Computed properties of ScGaTe3 (P3m1)

This crystal was modelled from ScInTe3 (P3m1; itself a randomly generated crystal) by replacing In by Ga.

Method
Structure relaxed by r2SCAN+D3(BJ) in our DFT code. Also run on that structure: r2SCAN+SOC (our DFT code). Relaxed separately: PBE+D3(BJ) (our DFT code).

Computing times, on virtual CPUs of a shared Intel Xeon (Granite Rapids) server
Method | k-points | One run
r2SCAN+D3(BJ) (our DFT code) | 11×11×4 | 3.4 min on 1 CPU
r2SCAN+D3(BJ) (GPAW) | 11×11×4 | not given
PBE+D3(BJ) (our DFT code) | 11×11×4 | 1.8 min on 1 CPU
r2SCAN+SOC (our DFT code) | 11×11×4 | 7.6 min on 2 CPUs
One run is the wall time to compute the 5-atom cell from scratch, at fixed geometry with those k-points, plus any analysis of its bands, orbitals and charges, which differs between methods.

A machine-learned potential finds that this structure, once disturbed, distorts and gains at least 281 meV per atom. The density of states is a broadened average over interpolated bands, and can be 20% or more from the value at the Fermi level itself.

Structure
The crystal is trigonal (P3m1). Its primitive cell in JSON:
{"lattice_angstrom": [[4.1584, 0.0, 0.0], [-2.0792, 3.6013, 0.0], [0.0, 0.0, 10.6363]], "species": ["Sc", "Ga", "Te", "Te", "Te"], "fractional": [[0.3333, 0.6667, 0.5922], [0.6667, 0.3333, 0.1712], [0.0, 0.0, 0.0434], [0.3333, 0.6667, 0.3366], [0.6667, 0.3333, 0.7241]]}

Properties
Property | Method and value
Band gap (eV) | r2SCAN+D3(BJ) gives 0.07, PBE+D3(BJ) gives 0.00, r2SCAN+SOC gives 0.00
Formation energy (eV/atom) | r2SCAN+D3(BJ) gives −0.602, PBE+D3(BJ) gives −0.455
Volume per atom (Å³) | r2SCAN+D3(BJ) gives 31.86, PBE+D3(BJ) gives 30.60
Density of states at E_F (states/eV per atom) | PBE+D3(BJ) gives 0.29, r2SCAN+SOC gives 0.15
Highest phonon at Γ (cm⁻¹) | PBE+D3(BJ) gives 298

Stability
At 0 K, PBE+D3(BJ) finds it unstable, with imaginary vibration at the zone centre (down to 31i cm⁻¹).